Relaxed structures: Y(0001) on YF3(111) (β-YF3 structure)

The metal film is strained to fit the substrate, and the learned potential PET-MAD placed it. DFT then relaxed the substrate's upper half and the film's two nearest planes, with the rest of the film rigid.

The interface (72 F and 64 Y atoms), relaxed in r2SCAN+rVV10:
136
Lattice="7.7072 0 0 -2.8039 15.4464 0 0 0 30.6623" pbc="T T F"
F -0.987 6.795 5.5
F 1.465 14.518 5.5
F 1.054 1.328 5.818
F 3.506 9.052 5.818
F 6.737 3.662 6.091
F 4.523 5.338 6.112
F 1.482 11.386 6.091
F -0.733 13.062 6.112
Y 4.762 7.451 6.529
Y -0.494 15.174 6.529
F 4.141 1.261 6.56
F -1.115 8.984 6.56
F 2.615 3.462 6.693
F 5.067 11.185 6.693
Y 0.454 7.324 7.004
Y 2.905 15.047 7.004
Y 4.776 3.373 7.166
Y -0.479 11.096 7.166
F 6.476 1.601 7.388
F 2.681 6.955 7.369
F 1.22 9.325 7.388
F -2.574 14.678 7.369
Y 0.62 2.959 7.475
Y 3.072 10.682 7.475
F 0.86 5.274 7.773
F 3.312 12.997 7.773
F 6.22 6.739 8.098
F 0.965 14.463 8.098
F 2.011 1.221 8.188
F 4.463 8.944 8.188
F 6.459 3.982 8.595
F 1.204 11.705 8.595
F 4.11 4.926 8.676
F -1.146 12.649 8.676
F 4.42 2.166 9.217
F 0.817 7.484 9.17
F -0.836 9.89 9.217
F 3.269 15.207 9.17
F 1.962 3.548 9.325
F 4.414 11.271 9.325
Y 2.243 5.787 9.659
Y 4.695 13.51 9.659
F 0.08 1.859 9.787
F 2.531 9.582 9.787
F 4.093 7.111 9.885
F -1.162 14.835 9.885
Y 5.788 5.578 10.059
Y 0.533 13.301 10.059
Y 2.284 1.57 10.397
Y 4.703 9.287 10.417
F 3.955 0.014 10.574
F -1.319 7.732 10.592
F 0.294 5.267 10.7
F 2.743 12.957 10.683
Y 5.84 1.332 10.805
Y 0.576 9.078 10.79
F 6.095 3.574 11.148
F 3.737 4.998 11.183
F 0.795 11.322 11.174
F -1.59 12.699 11.246
F 2.041 7.345 11.279
F 4.394 14.979 11.356
F 4.025 2.236 11.809
F -1.289 9.955 11.808
F 1.74 3.189 11.986
F 4.063 10.894 12.071
F 1.807 0.525 12.326
F 6.009 5.742 12.296
F 0.846 13.599 12.318
F 4.301 8.206 12.411
F 7.213 1.869 12.599
F 0.159 7.827 12.711
F 1.887 9.634 12.678
Y -0.109 4.125 12.821
F 5.302 0.207 12.885
Y 2.163 11.879 12.929
F 1.795 5.408 13.068
Y 3.649 4.036 13.208
Y -1.847 11.665 13.292
F 4.005 13.106 13.327
Y 2.286 7.563 13.551
Y 4.633 15.292 13.611
Y 6.009 7.498 13.787
F -1.244 13.839 13.803
Y 0.512 15.367 13.867
F 5.687 3.57 13.962
F 4.178 6.128 14.04
F 0.227 11.517 14.008
F 3.186 2.191 14.256
F 5.847 9.647 14.276
F -0.442 5.693 14.453
F 0.494 3.232 14.799
F 1.568 13.57 14.802
F 1.304 0.718 14.883
F 2.879 11.12 14.93
F 3.708 8.375 15.086
Y 6.297 3.008 16.228
Y 2.347 2.917 16.326
Y 0.05 12.528 16.342
Y 3.996 6.241 16.519
Y 0.305 6.34 16.568
Y 2.166 9.286 16.613
Y -1.604 9.456 16.573
Y 3.991 12.347 16.607
Y 2.152 15.319 16.923
Y -2.063 15.385 16.957
Y 4.432 3.924 19.19
Y 0.593 3.936 19.258
Y 2.292 7.032 19.427
Y 6.138 7.059 19.388
Y 4.105 10.096 19.42
Y 0.274 10.154 19.368
Y 2.078 13.187 19.426
Y 2.797 0.876 19.465
Y -1.82 13.165 19.465
Y 6.591 0.959 19.557
Y 2.522 3.064 22.245
Y 6.375 3.064 22.245
Y 0.419 6.153 22.245
Y 4.273 6.153 22.245
Y 2.171 9.242 22.245
Y 6.024 9.242 22.245
Y 0.068 12.331 22.245
Y 3.922 12.331 22.245
Y -2.034 15.421 22.245
Y 1.82 15.421 22.245
Y 2.639 1.004 25.088
Y 6.492 1.004 25.088
Y 0.536 4.093 25.088
Y 4.39 4.093 25.088
Y 2.288 7.183 25.088
Y 6.141 7.183 25.088
Y 0.185 10.272 25.088
Y 4.039 10.272 25.088
Y -1.917 13.361 25.088
Y 1.937 13.361 25.088

The strained film alone (40 Y atoms), relaxed in r2SCAN+rVV10:
40
Lattice="7.7072 0 0 -2.8039 15.4464 0 0 0 30.6623" pbc="T T F"
Y 2.511 3.08 16.573
Y 6.396 3.08 16.556
Y -1.667 9.269 16.629
Y 2.18 9.252 16.633
Y 0.073 12.336 16.629
Y 3.925 12.331 16.606
Y 0.73 0.007 16.71
Y 4.673 0.009 16.738
Y 0.429 6.169 16.674
Y 4.254 6.179 16.662
Y 2.726 0.883 19.417
Y 6.588 0.898 19.433
Y 0.639 3.958 19.371
Y 4.476 3.962 19.352
Y 2.38 7.054 19.413
Y 6.23 7.053 19.404
Y 0.275 10.148 19.384
Y 4.136 10.14 19.39
Y -1.834 13.231 19.381
Y 2.048 13.228 19.38
Y 2.522 3.064 22.245
Y 6.375 3.064 22.245
Y 0.419 6.153 22.245
Y 4.273 6.153 22.245
Y 2.171 9.242 22.245
Y 6.024 9.242 22.245
Y 0.068 12.331 22.245
Y 3.922 12.331 22.245
Y -2.034 15.421 22.245
Y 1.82 15.421 22.245
Y 2.639 1.004 25.088
Y 6.492 1.004 25.088
Y 0.536 4.093 25.088
Y 4.39 4.093 25.088
Y 2.288 7.183 25.088
Y 6.141 7.183 25.088
Y 0.185 10.272 25.088
Y 4.039 10.272 25.088
Y -1.917 13.361 25.088
Y 1.937 13.361 25.088

The substrate's slab alone (72 F and 24 Y atoms), relaxed in r2SCAN+rVV10:
96
Lattice="7.7072 0 0 -2.8039 15.4464 0 0 0 30.6623" pbc="T T F"
F -0.987 6.795 5.5
F 1.465 14.518 5.5
F 1.054 1.328 5.818
F 3.506 9.052 5.818
F 6.737 3.662 6.091
F 4.523 5.338 6.112
F 1.482 11.386 6.091
F -0.733 13.062 6.112
Y 4.762 7.451 6.529
Y -0.494 15.174 6.529
F 4.141 1.261 6.56
F -1.115 8.984 6.56
F 2.615 3.462 6.693
F 5.067 11.185 6.693
Y 0.454 7.324 7.004
Y 2.905 15.047 7.004
Y 4.776 3.373 7.166
Y -0.479 11.096 7.166
F 6.476 1.601 7.388
F 2.681 6.955 7.369
F 1.22 9.325 7.388
F -2.574 14.678 7.369
Y 0.62 2.959 7.475
Y 3.072 10.682 7.475
F 0.86 5.274 7.773
F 3.312 12.997 7.773
F 6.22 6.739 8.098
F 0.965 14.463 8.098
F 2.011 1.221 8.188
F 4.463 8.944 8.188
F 6.459 3.982 8.595
F 1.204 11.705 8.595
F 4.11 4.926 8.676
F -1.146 12.649 8.676
F 4.42 2.166 9.217
F 0.817 7.484 9.17
F -0.836 9.89 9.217
F 3.269 15.207 9.17
F 1.962 3.548 9.325
F 4.414 11.271 9.325
Y 2.243 5.787 9.659
Y 4.695 13.51 9.659
F 0.08 1.859 9.787
F 2.531 9.582 9.787
F 4.093 7.111 9.885
F -1.162 14.835 9.885
Y 5.788 5.578 10.059
Y 0.533 13.301 10.059
Y 2.265 1.579 10.376
Y 4.717 9.303 10.376
F 3.97 0.038 10.596
F 0.277 5.317 10.629
F -1.285 7.761 10.596
F 2.729 13.04 10.629
Y 5.826 1.395 10.816
Y 0.571 9.118 10.816
F 6.123 3.598 11.156
F 0.867 11.321 11.156
F 3.645 4.946 11.255
F 1.982 7.387 11.299
F -1.61 12.669 11.255
F 4.434 15.11 11.298
F 3.944 2.236 11.784
F -1.312 9.96 11.784
F 1.581 3.168 11.873
F 4.033 10.892 11.873
F 6.063 5.908 12.283
F 0.807 13.631 12.283
F 1.838 0.418 12.361
F 4.289 8.141 12.361
F 7.194 1.879 12.712
F 1.938 9.603 12.712
Y -0.274 4.183 13.036
Y 2.178 11.907 13.036
F 5.379 0.195 13.118
F 1.573 5.537 13.074
F 0.124 7.918 13.118
F 4.024 13.261 13.074
Y 3.272 3.765 13.304
Y -1.984 11.488 13.304
Y 2.351 7.541 13.453
Y 4.803 15.264 13.453
F 5.433 3.678 13.788
F 0.177 11.401 13.788
F 3.916 5.882 13.887
Y 5.746 7.421 13.922
F -1.339 13.605 13.887
Y 0.491 15.145 13.922
F 3.531 1.807 14.356
F 1.322 3.485 14.4
F -1.725 9.53 14.356
F 3.774 11.208 14.4
F -0.717 5.815 14.663
F 1.735 13.538 14.663
F 1.339 0.343 14.961
F 3.79 8.066 14.961

The strained film alone (40 Y atoms), relaxed in r2SCAN+rVV10:
40
Lattice="7.7072 0 0 -2.8039 15.4464 0 0 0 30.6623" pbc="T T F"
Y 2.035 0.81 17.192
Y 5.888 0.81 17.192
Y -0.067 3.899 17.192
Y 3.786 3.899 17.192
Y 1.684 6.989 17.192
Y 5.537 6.989 17.192
Y -0.418 10.078 17.192
Y 3.435 10.078 17.192
Y 1.333 13.167 17.192
Y 5.187 13.167 17.192
Y 0.14 1.692 19.945
Y 3.994 1.692 19.945
Y 1.892 4.781 19.945
Y 5.745 4.781 19.945
Y -0.21 7.87 19.945
Y 3.643 7.87 19.945
Y 1.541 10.96 19.945
Y 5.394 10.96 19.945
Y -0.561 14.049 19.945
Y 3.292 14.049 19.945
Y 2.033 0.778 22.799
Y 5.886 0.778 22.799
Y -0.07 3.867 22.799
Y 3.784 3.867 22.799
Y 1.682 6.956 22.799
Y 5.535 6.956 22.799
Y -0.42 10.046 22.799
Y 3.433 10.046 22.799
Y 1.331 13.135 22.799
Y 5.185 13.135 22.799
Y 0.047 1.807 25.641
Y 3.901 1.807 25.641
Y 1.799 4.897 25.641
Y 5.652 4.897 25.641
Y -0.303 7.986 25.641
Y 3.55 7.986 25.641
Y 1.448 11.075 25.641
Y 5.301 11.075 25.641
Y -0.654 14.165 25.641
Y 3.199 14.165 25.641
